Relaxed structures from a DFT study of Mg on Al's site at the intrinsic stacking fault on (111) in AlAs (F-43m)

They can include metastable forms and reference structures, such as a clean host or a free molecule. Learned potentials proposed many of the starting structures, and made any amorphous part.

A guest at one site (Al95As96Mg, charge -1), relaxed in r2SCAN:
192
Lattice="12.0466 -6.9551 0 0 13.9102 0 0 0 26.2534" pbc="T T T"
As 6.022 -3.477 2.443
As 10.041 -3.479 2.448
As 0 0 2.447
As 4.015 0 2.447
As 8.03 0.001 2.443
As 2.008 3.477 2.447
As 6.022 3.476 2.448
As 10.04 3.478 2.443
As 0 6.954 2.443
As 4.016 6.954 2.443
As 8.032 6.956 2.443
As 2.008 10.435 2.448
Al 8.03 -4.636 3.266
Al 2.008 -1.157 3.273
Al 6.024 -1.159 3.268
Al 10.037 -1.159 3.266
Al 0.002 2.317 3.273
Al 4.014 2.317 3.273
Al 8.033 2.32 3.266
Al 2.008 5.796 3.268
Al 6.025 5.797 3.266
Al 10.039 5.796 3.268
Al 0 9.272 3.266
Al 4.015 9.272 3.266
As 8.028 -4.634 5.719
As 2.008 -1.155 5.728
As 6.022 -1.158 5.723
As 10.035 -1.158 5.719
As 0.003 2.316 5.728
As 4.012 2.316 5.728
As 8.034 2.321 5.719
As 2.008 5.794 5.723
As 6.027 5.797 5.719
As 10.04 5.797 5.723
As 0.001 9.27 5.719
As 4.015 9.27 5.719
Al 10.035 -5.792 6.543
Al 8.029 -2.317 6.549
Al 12.042 -2.317 6.544
Al 6.027 1.163 6.544
Al 10.039 1.159 6.545
Al 4.021 4.638 6.544
Al 8.033 4.638 6.549
Al 2.008 8.112 6.549
Al 6.023 8.114 6.545
Al 0.002 11.587 6.543
Al 4.014 11.587 6.544
Al 2.008 1.159 6.575
As 10.032 -5.792 8.991
As 8.03 -2.318 9.003
As 12.04 -2.315 8.991
As 2.007 1.159 9.027
As 6.03 1.163 8.991
As 10.039 1.159 8.998
As 4.022 4.64 8.991
As 8.032 4.637 9.003
As 2.007 8.114 9.003
As 6.023 8.114 8.998
As 0 11.584 8.991
As 4.015 11.584 8.991
Al 10.04 -3.478 9.834
Al 4.035 -0.011 9.839
Al 8.032 0.002 9.831
Al 12.044 0 9.831
Al 2.008 3.501 9.839
Al 6.022 3.477 9.834
Al 10.04 3.476 9.831
Al 12.026 6.943 9.838
Al 4.017 6.955 9.831
Al 8.03 6.957 9.831
Al 2.008 10.434 9.834
Al 6.022 10.431 9.831
As 10.051 -3.485 12.298
As 4.098 -0.048 12.26
As 8.056 -0.007 12.294
As 12.04 0.025 12.294
As 6.01 3.47 12.298
As 10.02 3.459 12.294
As 2.008 3.573 12.26
As 8.006 6.948 12.294
As 11.964 6.907 12.26
As 4.022 6.98 12.294
As 2.008 10.447 12.298
As 6.041 10.414 12.294
Al 4.043 -2.313 13.1
Al 8.042 -2.325 13.109
Al 6.032 1.132 13.1
Mg 2.007 1.159 13.112
Al 10.039 1.159 13.12
Al 8.019 4.63 13.109
Al 12.018 4.642 13.1
Al 0.019 4.658 13.1
Al 3.997 4.658 13.1
Al 2.007 8.127 13.109
Al 6.023 8.114 13.12
Al 10.029 8.087 13.1
As 4.018 -2.31 15.58
As 8.033 -2.32 15.582
As 6.017 1.153 15.58
As 10.039 1.159 15.591
As 0.009 4.634 15.58
As 4.007 4.634 15.58
As 8.03 4.636 15.582
As 12.045 4.645 15.58
As 2.008 8.116 15.582
As 6.023 8.114 15.591
As 10.045 8.108 15.579
As 2.008 1.159 15.679
Al 6.019 -3.473 16.396
Al 10.045 -3.481 16.387
Al 0.016 0.009 16.424
Al 4.001 0.009 16.424
Al 8.025 0.001 16.396
Al 2.008 3.46 16.424
Al 6.017 3.474 16.387
Al 10.044 3.483 16.396
Al 0.002 6.949 16.396
Al 4.014 6.949 16.396
Al 8.038 6.957 16.395
Al 2.008 10.44 16.387
As 6.027 -3.477 18.862
As 10.043 -3.48 18.856
As 4.03 -0.008 18.888
As 8.033 -0.003 18.862
As 2.008 3.494 18.888
As 6.02 3.476 18.856
As 10.036 3.478 18.862
As 12.032 6.947 18.887
As 0.002 6.958 18.862
As 4.014 6.958 18.862
As 8.03 6.952 18.862
As 2.008 10.437 18.856
Al 8.035 -4.638 19.674
Al 2.008 -1.156 19.681
Al 6.032 -1.164 19.693
Al 10.042 -1.161 19.674
Al 0.003 2.317 19.681
Al 4.014 2.317 19.682
Al 8.028 2.317 19.674
Al 2.008 5.805 19.693
Al 6.02 5.794 19.674
Al 10.031 5.791 19.693
Al 0.001 9.277 19.674
Al 4.016 9.277 19.674
As 8.033 -4.638 22.139
As 2.008 -1.161 22.145
As 10.041 -1.16 22.139
As -0.001 2.319 22.145
As 4.017 2.319 22.146
As 8.03 2.317 22.139
As 6.022 5.795 22.139
As 0 9.275 22.139
As 4.016 9.275 22.139
As 6.03 -1.163 22.153
As 2.008 5.803 22.153
As 10.033 5.792 22.153
Al 10.039 -5.797 22.962
Al 4.016 -2.318 22.962
Al 8.037 -2.322 22.964
Al 2.008 1.159 22.961
Al 6.024 1.159 22.962
Al 10.039 1.159 22.956
Al 0.001 4.637 22.962
Al 4.015 4.637 22.962
Al 8.026 4.634 22.964
Al 2.008 8.121 22.964
Al 6.024 8.114 22.956
Al 0 11.592 22.962
As 10.039 -5.796 25.422
As 4.016 -2.318 25.422
As 8.034 -2.32 25.424
As 2.008 1.159 25.422
As 6.024 1.159 25.422
As 10.039 1.159 25.417
As 0 4.637 25.422
As 4.016 4.637 25.422
As 8.028 4.635 25.423
As 2.008 8.118 25.424
As 6.023 8.114 25.417
As 0 11.592 25.422
Al 6.024 -3.478 26.239
Al 10.041 -3.479 26.245
Al 0 0 26.242
Al 4.016 0 26.242
Al 8.032 0 26.24
Al 2.008 3.477 26.242
Al 6.021 3.476 26.245
Al 10.039 3.477 26.239
Al 0 6.956 26.24
Al 4.016 6.956 26.24
Al 8.031 6.955 26.239
Al 2.008 10.435 26.245

A guest at one site (Al95As96Mg, charge -1), relaxed in r2SCAN:
192
Lattice="12.0466 -6.9551 0 0 13.9102 0 0 0 26.2534" pbc="T T T"
As 6.015 -3.473 2.438
As 10.04 -3.48 2.444
As 0 0 2.449
As 4.013 0.001 2.444
As 8.031 0 2.449
As 2.008 3.475 2.444
As 6.033 3.483 2.438
As 10.041 3.479 2.444
As 0 6.945 2.438
As 4.016 6.955 2.449
As 8.034 6.956 2.444
As 2.006 10.434 2.444
Al 8.022 -4.631 3.256
Al 2.007 -1.159 3.28
Al 6.02 -1.157 3.271
Al 10.039 -1.164 3.271
Al 0.001 2.317 3.28
Al 4.026 2.324 3.256
Al 8.036 2.32 3.271
Al 2.009 5.791 3.271
Al 6.027 5.798 3.271
Al 10.04 5.796 3.28
Al 0 9.262 3.256
Al 4.012 9.275 3.271
As 8.016 -4.628 5.7
As 2.001 -1.155 5.731
As 6.017 -1.155 5.725
As 10.039 -1.167 5.726
As 0 2.31 5.731
As 4.031 2.327 5.7
As 8.038 2.322 5.725
As 2.008 5.788 5.725
As 6.03 5.8 5.726
As 10.047 5.8 5.731
As 0 9.256 5.7
As 4.009 9.277 5.726
Al 8.024 -2.319 6.545
Al 6.028 1.166 6.545
Al 10.043 1.152 6.545
Al 4.024 4.637 6.545
Al 2.004 8.107 6.545
Al 6.02 8.121 6.545
Al 10.014 -5.781 6.554
Al 4.006 -2.313 6.553
Al 2.033 1.174 6.554
Al 0 4.625 6.553
Al 8.041 4.642 6.553
Al 0 11.563 6.554
As 9.964 -5.753 8.97
As 4.003 -2.311 9.01
As 8.012 -2.303 9.001
As 10.035 1.135 9.001
As 2.084 1.203 8.97
As 6.046 1.168 9.001
As 0 4.622 9.01
As 8.045 4.644 9.01
As 4.035 4.652 9.001
As 2.012 8.09 9.001
As 6.001 8.123 9.001
As 0 11.505 8.97
Al 6.011 -3.47 9.82
Al 10.011 -3.485 9.808
Mg 0.001 0 9.832
Al 4.023 0.028 9.808
Al 8.031 0 9.823
Al 2.036 3.47 9.808
Al 6.036 3.485 9.82
Al 10.06 3.457 9.808
Al 0 6.94 9.82
Al 4.016 6.955 9.823
Al 8.024 6.983 9.808
Al 1.987 10.412 9.808
As 6.022 -3.477 12.293
As 10.037 -3.486 12.288
As 4.009 0.006 12.288
As 8.031 0 12.294
As 2.01 3.469 12.288
As 6.025 3.478 12.293
As 10.047 3.48 12.288
As 0 6.954 12.293
As 4.016 6.955 12.294
As 8.038 6.961 12.288
As 2 10.436 12.288
As 0 0 12.393
Al 10.053 -5.804 13.142
Al 4.009 -2.315 13.104
Al 8.037 -2.322 13.11
Al 1.994 1.151 13.142
Al 6.018 1.155 13.11
Al 10.039 1.166 13.11
Al 0 4.629 13.104
Al 4.01 4.633 13.11
Al 8.037 4.64 13.104
Al 2.008 8.121 13.11
Al 6.029 8.111 13.11
Al 0 11.608 13.142
As 10.026 -5.788 15.612
As 4.013 -2.317 15.582
As 8.03 -2.318 15.584
As 2.021 1.167 15.612
As 6.025 1.16 15.584
As 10.039 1.157 15.584
As 0 4.633 15.582
As 4.018 4.637 15.584
As 8.035 4.639 15.582
As 2.008 8.112 15.584
As 6.022 8.115 15.584
As 0 11.577 15.612
Al 6.021 -3.476 16.397
Al 10.037 -3.473 16.409
Al 0 0 16.392
Al 4.022 0 16.409
Al 8.032 0 16.398
Al 2.011 3.482 16.409
Al 6.027 3.479 16.397
Al 10.037 3.473 16.409
Al 0 6.951 16.397
Al 4.016 6.955 16.398
Al 8.026 6.955 16.409
Al 2.011 10.428 16.409
As 6.024 -3.478 18.862
As 10.039 -3.473 18.87
As 0 0 18.86
As 4.02 -0.003 18.87
As 8.031 0 18.862
As 2.008 3.482 18.871
As 6.023 3.477 18.862
As 10.035 3.475 18.871
As 0 6.956 18.861
As 4.016 6.955 18.862
As 8.028 6.953 18.871
As 2.012 10.431 18.87
Al 8.032 -4.637 19.682
Al 2.007 -1.158 19.681
Al 6.027 -1.161 19.684
Al 10.04 -1.156 19.684
Al 0 2.316 19.681
Al 4.016 2.318 19.682
Al 8.029 2.317 19.684
Al 2.008 5.799 19.684
Al 6.021 5.794 19.684
Al 10.041 5.797 19.681
Al 0 9.273 19.682
Al 4.019 9.272 19.684
As 8.031 -4.637 22.143
As 2.007 -1.159 22.141
As 6.026 -1.16 22.144
As 10.039 -1.157 22.144
As 0 2.317 22.141
As 4.016 2.318 22.143
As 8.03 2.317 22.144
As 2.008 5.798 22.144
As 6.022 5.795 22.144
As 10.04 5.796 22.141
As 0 9.273 22.143
As 4.018 9.272 22.144
Al 10.04 -5.796 22.963
Al 4.015 -2.318 22.96
Al 8.033 -2.319 22.965
Al 2.008 1.159 22.963
Al 6.023 1.158 22.965
Al 10.039 1.16 22.965
Al 0 4.636 22.96
Al 4.015 4.636 22.965
Al 8.032 4.637 22.96
Al 2.009 8.115 22.965
Al 6.025 8.113 22.965
Al 0 11.592 22.963
As 10.04 -5.796 25.421
As 4.014 -2.317 25.416
As 8.032 -2.318 25.422
As 2.008 1.159 25.421
As 6.024 1.159 25.422
As 10.039 1.159 25.422
As 0 4.634 25.416
As 4.016 4.637 25.422
As 8.034 4.638 25.416
As 2.008 8.114 25.422
As 6.024 8.114 25.422
As 0 11.592 25.421
Al 6.02 -3.475 26.238
Al 10.04 -3.478 26.243
Al 0 0 26.247
Al 4.015 -0.001 26.243
Al 8.032 0 26.246
Al 2.007 3.477 26.243
Al 6.028 3.48 26.238
Al 10.039 3.479 26.243
Al 0 6.95 26.238
Al 4.016 6.955 26.246
Al 8.033 6.954 26.243
Al 2.008 10.434 26.243

A guest at one site (Al95As96Mg, charge -1), relaxed in r2SCAN:
192
Lattice="12.0466 -6.9551 0 0 13.9102 0 0 0 26.2534" pbc="T T T"
As 6.027 -3.48 2.449
As 10.04 -3.478 2.448
As 0.001 0 2.446
As 4.016 0 2.448
As 8.032 0 2.442
As 2.008 3.477 2.448
As 6.021 3.476 2.449
As 10.039 3.478 2.448
As 0.001 6.959 2.449
As 4.016 6.955 2.442
As 8.032 6.955 2.448
As 2.008 10.433 2.448
Al 8.034 -4.638 3.27
Al 2.008 -1.159 3.268
Al 6.025 -1.159 3.265
Al 10.039 -1.158 3.265
Al 0.001 2.318 3.268
Al 4.014 2.317 3.27
Al 8.031 2.318 3.265
Al 2.009 5.797 3.264
Al 6.023 5.796 3.264
Al 10.04 5.796 3.268
Al 0.001 9.276 3.27
Al 4.017 9.273 3.265
As 8.033 -4.638 5.727
As 2.008 -1.159 5.726
As 6.024 -1.159 5.721
As 10.038 -1.159 5.721
As 0 2.317 5.726
As 4.014 2.317 5.727
As 8.032 2.317 5.721
As 2.009 5.796 5.721
As 6.023 5.797 5.721
As 10.04 5.796 5.726
As 0 9.276 5.727
As 4.015 9.273 5.721
Al 4.017 -2.319 6.543
Al 8.03 -2.318 6.545
Al 6.024 1.16 6.545
Al 10.04 1.158 6.545
Al 0 4.638 6.543
Al 4.017 4.637 6.545
Al 8.031 4.636 6.543
Al 2.008 8.113 6.545
Al 6.023 8.115 6.545
Al 10.041 -5.797 6.553
Al 2.006 1.158 6.553
Al 0 11.594 6.553
As 10.041 -5.798 9.007
As 4.018 -2.32 8.995
As 8.029 -2.318 8.998
As 2.006 1.158 9.007
As 6.025 1.16 8.998
As 10.039 1.157 8.998
As 0 4.639 8.995
As 4.018 4.637 8.998
As 8.029 4.635 8.995
As 2.008 8.112 8.998
As 6.022 8.115 8.998
As 0 11.594 9.007
Al 6.023 -3.478 9.833
Al 10.039 -3.474 9.827
Al 4.019 -0.002 9.827
Al 8.031 0 9.831
Al 2.008 3.481 9.828
Al 6.024 3.478 9.833
Al 10.036 3.475 9.827
Al 0 6.955 9.833
Al 4.016 6.955 9.83
Al 8.028 6.953 9.827
Al 2.011 10.43 9.827
Al 0 0 9.859
As 6.025 -3.479 12.295
As 10.039 -3.47 12.283
As 0 -0.001 12.318
As 4.022 -0.004 12.283
As 8.031 0 12.291
As 2.008 3.485 12.283
As 6.022 3.476 12.295
As 10.032 3.473 12.283
As 0 6.956 12.295
As 4.016 6.955 12.291
As 8.024 6.951 12.283
As 2.015 10.428 12.283
Al 10.019 -5.785 13.13
Al 4.015 -2.318 13.124
Al 8.032 -2.317 13.124
Al 2.028 1.17 13.13
Al 6.024 1.157 13.124
Al 10.037 1.159 13.124
Al 0 4.635 13.124
Al 4.014 4.638 13.124
Al 8.032 4.637 13.124
Al 2.01 8.114 13.124
Al 6.023 8.112 13.124
Al 0 11.568 13.13
As 9.956 -5.748 15.552
As 4.004 -2.312 15.588
As 8.014 -2.301 15.587
As 10.033 1.135 15.588
As 2.091 1.207 15.552
As 6.047 1.165 15.588
As 0 4.623 15.588
As 8.043 4.643 15.588
As 4.033 4.654 15.587
As 2.015 8.09 15.587
As 6 8.12 15.588
As 0 11.496 15.552
Al 6.012 -3.471 16.395
Al 10.014 -3.483 16.386
Mg 0.001 0 16.392
Al 4.025 0.024 16.386
Al 8.031 0 16.406
Al 2.034 3.473 16.386
Al 6.035 3.484 16.395
Al 10.056 3.458 16.386
Al 0 6.942 16.395
Al 4.016 6.955 16.405
Al 8.023 6.979 16.386
Al 1.991 10.413 16.386
As 6.023 -3.478 18.86
As 10.046 -3.482 18.858
As 4.009 -0.004 18.858
As 8.031 0 18.869
As 2.002 3.473 18.858
As 6.024 3.478 18.86
As 10.04 3.485 18.858
As 0 6.954 18.86
As 4.016 6.955 18.869
As 8.038 6.951 18.857
As 2.008 10.44 18.858
As 0 0 18.954
Al 8.037 -4.64 19.668
Al 6.016 -1.157 19.674
Al 10.041 -1.167 19.674
Al 1.992 -1.15 19.701
Al 0.001 2.3 19.701
Al 4.011 2.315 19.668
Al 8.038 2.323 19.674
Al 2.007 5.788 19.674
Al 6.031 5.799 19.674
Al 10.056 5.805 19.701
Al 0.001 9.279 19.668
Al 4.01 9.279 19.674
As 8.034 -4.638 22.137
As 6.025 -1.162 22.141
As 10.041 -1.157 22.141
As 4.014 2.317 22.137
As 8.029 2.319 22.141
As 2.007 5.798 22.141
As 6.023 5.793 22.141
As 0.001 9.276 22.137
As 4.019 9.274 22.141
As 2.023 -1.168 22.165
As 0.001 2.335 22.165
As 10.025 5.787 22.165
Al 10.042 -5.797 22.96
Al 4.024 -2.323 22.972
Al 8.034 -2.32 22.954
Al 2.006 1.158 22.96
Al 6.021 1.158 22.954
Al 10.04 1.162 22.954
Al 0.001 4.646 22.972
Al 4.014 4.635 22.954
Al 8.024 4.632 22.972
Al 2.009 8.117 22.954
Al 6.027 8.113 22.954
Al 0.001 11.594 22.96
As 10.038 -5.795 25.424
As 4.022 -2.322 25.432
As 8.033 -2.319 25.418
As 2.009 1.16 25.424
As 6.022 1.158 25.418
As 10.039 1.161 25.418
As 0.001 4.644 25.432
As 4.015 4.636 25.418
As 8.026 4.633 25.432
As 2.008 8.116 25.418
As 6.025 8.113 25.418
As 0.001 11.591 25.424
Al 6.029 -3.481 26.243
Al 10.04 -3.477 26.241
Al 0.001 0 26.239
Al 4.016 -0.001 26.241
Al 8.032 0 26.235
Al 2.008 3.478 26.241
Al 6.019 3.474 26.243
Al 10.039 3.478 26.241
Al 0.001 6.961 26.243
Al 4.016 6.955 26.235
Al 8.032 6.954 26.241
Al 2.009 10.433 26.241

A guest at one site (Al95As96Mg, charge -1), relaxed in r2SCAN:
192
Lattice="12.0466 -6.9551 0 0 13.9102 0 0 0 26.2534" pbc="T T T"
Al 0.015 0.008 0.006
Al 4.002 0.008 0.006
Al 2.008 3.461 0.006
As 6.026 -3.477 2.444
As 10.041 -3.479 2.441
As 8.033 -0.002 2.444
As 6.022 3.476 2.441
As 10.037 3.478 2.444
As 0.002 6.957 2.444
As 4.015 6.957 2.444
As 8.03 6.953 2.444
As 2.008 10.435 2.441
As 4.031 -0.009 2.47
As 2.008 3.495 2.47
As 12.032 6.946 2.47
Al 8.034 -4.638 3.257
Al 2.008 -1.157 3.264
Al 6.032 -1.164 3.275
Al 10.042 -1.16 3.257
Al 0.003 2.317 3.264
Al 4.014 2.317 3.264
Al 8.029 2.317 3.257
Al 2.008 5.805 3.275
Al 6.021 5.795 3.257
Al 10.031 5.791 3.275
Al 0 9.276 3.257
Al 4.016 9.276 3.257
As 8.033 -4.638 5.722
As 2.008 -1.161 5.728
As 6.03 -1.163 5.736
As 10.041 -1.16 5.722
As -0.001 2.319 5.728
As 4.017 2.319 5.728
As 8.03 2.318 5.722
As 2.008 5.803 5.736
As 6.022 5.795 5.722
As 10.033 5.792 5.736
As 0 9.275 5.722
As 4.016 9.275 5.722
Al 10.039 -5.796 6.544
Al 4.017 -2.318 6.544
Al 8.037 -2.321 6.546
Al 2.008 1.159 6.542
Al 6.024 1.159 6.544
Al 10.039 1.159 6.538
Al 0.001 4.637 6.544
Al 4.016 4.637 6.544
Al 8.026 4.634 6.546
Al 2.008 8.12 6.546
Al 6.024 8.114 6.538
Al 0 11.592 6.544
As 10.039 -5.796 9.003
As 4.016 -2.319 9.003
As 8.034 -2.32 9.005
As 2.008 1.159 9.002
As 6.024 1.159 9.003
As 10.039 1.159 8.998
As 0 4.637 9.003
As 4.016 4.637 9.003
As 8.029 4.635 9.005
As 2.008 8.117 9.005
As 6.024 8.114 8.998
As 0.001 11.592 9.003
Al 6.024 -3.478 9.828
Al 10.041 -3.478 9.832
Al 0.001 0 9.829
Al 4.016 0 9.829
Al 8.032 0.001 9.828
Al 2.008 3.477 9.829
Al 6.023 3.477 9.832
Al 10.039 3.477 9.828
Al 0 6.956 9.828
Al 4.017 6.956 9.828
Al 8.031 6.956 9.828
Al 2.008 10.434 9.832
As 10.039 -3.477 12.296
As 0.001 0 12.294
As 4.015 0 12.294
As 8.032 0.002 12.292
As 12.045 -0.001 12.292
As 2.008 3.477 12.294
As 6.024 3.478 12.296
As 10.041 3.476 12.292
As 4.018 6.954 12.292
As 8.031 6.957 12.292
As 2.008 10.432 12.296
As 6.022 10.431 12.292
Al 10.04 -5.797 13.123
Al 4.016 -2.318 13.123
Al 8.028 -2.317 13.118
Al 2.008 1.159 13.126
Al 6.023 1.158 13.123
Al 10.039 1.159 13.124
Al 0.001 4.637 13.123
Al 4.015 4.637 13.123
Al 8.035 4.639 13.118
Al 2.008 8.11 13.118
Al 6.024 8.114 13.124
Al 0 11.592 13.123
As 10.042 -5.795 15.584
As 4.014 -2.317 15.584
As 8.022 -2.313 15.578
As 2.008 1.159 15.588
As 6.022 1.16 15.584
As 10.039 1.159 15.587
As 0.001 4.634 15.584
As 4.016 4.634 15.584
As 8.041 4.642 15.577
As 2.008 8.104 15.578
As 6.024 8.114 15.587
As 0.002 11.593 15.584
Al 6.02 -3.476 16.41
Al 10.029 -3.472 16.396
Al 0.002 0.001 16.419
Al 4.015 0.001 16.419
Al 8.028 0.003 16.41
Al 2.008 3.477 16.419
Al 6.034 3.483 16.396
Al 10.044 3.479 16.41
Al 0 6.951 16.41
Al 4.017 6.951 16.41
Al 8.035 6.958 16.41
Al 2.008 10.421 16.396
As 10.024 -3.469 18.839
As 6.039 3.486 18.839
As 2.008 10.415 18.839
As 6.017 -3.475 18.864
As 0.008 0.004 18.869
As 4.009 0.004 18.869
As 8.026 0.004 18.864
As 2.008 3.469 18.869
As 10.046 3.48 18.864
As 0 6.948 18.864
As 4.017 6.948 18.864
As 8.037 6.959 18.864
Al 8.028 -4.63 19.684
Al 12.022 -4.622 19.693
Al 6.014 -1.154 19.691
Al 10.032 -1.159 19.685
Al 4.041 2.333 19.693
Al 8.035 2.325 19.684
Al 2.008 5.785 19.691
Al 6.031 5.796 19.684
Al 10.049 5.801 19.691
Al 0.004 9.267 19.684
Al 4.012 9.267 19.684
Al 2.008 12.722 19.693
As 11.972 -4.593 22.109
As 6.012 -1.152 22.147
As 10.021 -1.144 22.142
As 8.054 2.326 22.142
As 12.043 2.295 22.142
As 4.091 2.362 22.109
As 2.008 5.782 22.147
As 6.042 5.811 22.142
As 10.051 5.803 22.147
As 4.02 9.25 22.142
As 8.009 9.281 22.142
As 2.008 12.664 22.109
Al 10.032 -5.77 22.941
Al 12.021 -2.325 22.941
Al 6.031 1.185 22.941
Al 4.042 4.63 22.941
Al 0.019 11.573 22.941
Al 3.997 11.573 22.941
Al 8.019 -2.311 22.953
Mg 2.008 1.159 22.963
Al 10.039 1.159 22.958
Al 8.044 4.644 22.953
Al 2.008 8.1 22.953
Al 6.024 8.114 22.958
As 10.046 -5.799 25.414
As 4.015 -2.311 25.414
As 8.031 -2.318 25.418
As 6.017 1.156 25.414
As 10.039 1.159 25.422
As 0.006 4.632 25.414
As 4.01 4.632 25.414
As 8.032 4.637 25.418
As 2.008 8.114 25.418
As 6.024 8.114 25.422
As 0.001 11.599 25.414
As 2.008 1.159 25.52
Al 6.017 -3.473 26.23
Al 10.044 -3.48 26.226
Al 8.024 0.003 26.23
Al 6.019 3.475 26.226
Al 10.046 3.482 26.23
Al 0.001 6.947 26.23
Al 4.015 6.947 26.23
Al 8.039 6.958 26.23
Al 2.008 10.438 26.226

A guest at one site (Al95As96Mg, charge -1), relaxed in r2SCAN:
192
Lattice="12.0466 -6.9551 0 0 13.9102 0 0 0 26.2534" pbc="T T T"
As 6.023 -3.477 2.443
As 10.045 -3.481 2.439
As 4.009 -0.002 2.44
As 8.031 0.001 2.448
As 2.002 3.474 2.439
As 6.024 3.478 2.444
As 10.04 3.486 2.439
As 0 6.955 2.444
As 4.016 6.956 2.448
As 8.038 6.953 2.439
As 2.007 10.441 2.44
As 0 0.001 2.545
Al 8.036 -4.639 3.252
Al 6.016 -1.155 3.255
Al 10.04 -1.167 3.255
Al 1.993 -1.15 3.286
Al 0 2.302 3.286
Al 4.011 2.316 3.252
Al 8.038 2.324 3.255
Al 2.007 5.789 3.255
Al 6.031 5.8 3.255
Al 10.054 5.805 3.286
Al 0 9.28 3.252
Al 4.009 9.279 3.255
As 8.033 -4.637 5.72
As 2.023 -1.167 5.749
As 6.025 -1.161 5.723
As 10.04 -1.156 5.723
As 0 2.337 5.749
As 4.013 2.318 5.72
As 8.028 2.319 5.723
As 2.006 5.799 5.723
As 6.022 5.794 5.723
As 10.024 5.788 5.749
As 0 9.277 5.72
As 4.018 9.274 5.723
Al 10.041 -5.796 6.542
Al 8.034 -2.319 6.536
Al 2.006 1.159 6.542
Al 6.021 1.158 6.536
Al 10.039 1.163 6.536
Al 4.013 4.636 6.536
Al 2.008 8.118 6.536
Al 6.026 8.113 6.536
Al 0 11.595 6.542
Al 4.024 -2.323 6.554
Al 0 4.648 6.554
Al 8.022 4.632 6.554
As 10.038 -5.795 9.005
As 4.022 -2.321 9.013
As 8.032 -2.318 9
As 2.009 1.161 9.006
As 6.022 1.159 9
As 10.038 1.161 9
As 0 4.645 9.013
As 4.014 4.637 9
As 8.025 4.634 9.013
As 2.008 8.116 9
As 6.024 8.114 9
As 0 11.591 9.006
Al 6.029 -3.48 9.831
Al 10.039 -3.476 9.828
Al 0 0.001 9.827
Al 4.016 0 9.828
Al 8.031 0.001 9.825
Al 2.008 3.479 9.828
Al 6.018 3.475 9.831
Al 10.038 3.478 9.828
Al 0 6.962 9.831
Al 4.016 6.956 9.825
Al 8.03 6.955 9.828
Al 2.009 10.433 9.828
As 6.026 -3.478 12.298
As 10.038 -3.477 12.295
As 0 0.001 12.295
As 4.016 0.001 12.295
As 8.031 0.001 12.293
As 2.008 3.478 12.295
As 6.021 3.477 12.298
As 10.039 3.478 12.295
As 0 6.959 12.298
As 4.015 6.956 12.293
As 8.031 6.956 12.295
As 2.007 10.433 12.295
Al 10.039 -5.795 13.122
Al 4.016 -2.318 13.118
Al 8.032 -2.317 13.123
Al 2.007 1.16 13.122
Al 6.023 1.158 13.123
Al 10.037 1.16 13.123
Al 0 4.638 13.118
Al 4.014 4.638 13.123
Al 8.031 4.637 13.118
Al 2.009 8.115 13.123
Al 6.023 8.113 13.123
Al 0 11.593 13.122
As 10.039 -5.796 15.586
As 4.013 -2.316 15.581
As 8.031 -2.317 15.588
As 2.007 1.16 15.586
As 6.024 1.16 15.588
As 10.038 1.16 15.588
As 0 4.635 15.581
As 4.015 4.638 15.588
As 8.033 4.639 15.581
As 2.008 8.115 15.588
As 6.023 8.115 15.588
As 0 11.593 15.586
Al 6.019 -3.475 16.403
Al 10.04 -3.477 16.408
Al 0 0.001 16.412
Al 4.015 0 16.408
Al 8.031 0.001 16.411
Al 2.007 3.478 16.408
Al 6.027 3.481 16.403
Al 10.039 3.479 16.408
Al 0 6.951 16.403
Al 4.016 6.956 16.411
Al 8.032 6.955 16.408
Al 2.008 10.434 16.408
As 6.014 -3.472 18.855
As 10.039 -3.479 18.862
As 0 0.001 18.866
As 4.013 0.002 18.862
As 8.031 0.001 18.867
As 2.007 3.476 18.862
As 6.032 3.483 18.855
As 10.041 3.48 18.862
As 0 6.945 18.855
As 4.015 6.956 18.867
As 8.033 6.957 18.862
As 2.006 10.435 18.862
Al 8.021 -4.63 19.673
Al 2.007 -1.158 19.697
Al 6.02 -1.156 19.688
Al 10.038 -1.163 19.688
Al 0 2.318 19.697
Al 4.026 2.325 19.674
Al 8.035 2.321 19.688
Al 2.008 5.792 19.688
Al 6.027 5.799 19.688
Al 10.04 5.797 19.697
Al 0 9.263 19.673
Al 4.011 9.276 19.688
As 8.015 -4.627 22.117
As 2 -1.154 22.148
As 6.017 -1.154 22.143
As 10.038 -1.166 22.143
As 0 2.31 22.148
As 4.031 2.328 22.118
As 8.037 2.322 22.143
As 2.008 5.789 22.143
As 6.029 5.801 22.143
As 10.046 5.801 22.148
As 0 9.256 22.118
As 4.009 9.277 22.143
Al 10.013 -5.78 22.971
Al 4.006 -2.312 22.97
Al 8.023 -2.318 22.963
Al 2.033 1.174 22.971
Al 6.027 1.167 22.963
Al 10.043 1.153 22.963
Al 0 4.626 22.97
Al 4.023 4.637 22.963
Al 8.041 4.643 22.97
Al 2.004 8.108 22.963
Al 6.019 8.122 22.963
Al 0 11.563 22.971
As 9.964 -5.752 25.387
As 4.003 -2.311 25.426
As 8.013 -2.302 25.42
As 10.035 1.137 25.42
As 2.083 1.203 25.387
As 6.045 1.168 25.42
As 0 4.623 25.426
As 8.043 4.644 25.426
As 4.033 4.652 25.42
As 2.012 8.092 25.42
As 6.001 8.123 25.42
As 0 11.506 25.387
Al 6.011 -3.47 26.231
Al 10.013 -3.484 26.22
Mg 0 0.001 26.241
Al 4.023 0.027 26.22
Al 8.031 0.001 26.236
Al 2.033 3.471 26.22
Al 6.036 3.485 26.232
Al 10.058 3.459 26.22
Al 0 6.941 26.232
Al 4.015 6.956 26.236
Al 8.024 6.982 26.22
Al 1.989 10.414 26.22
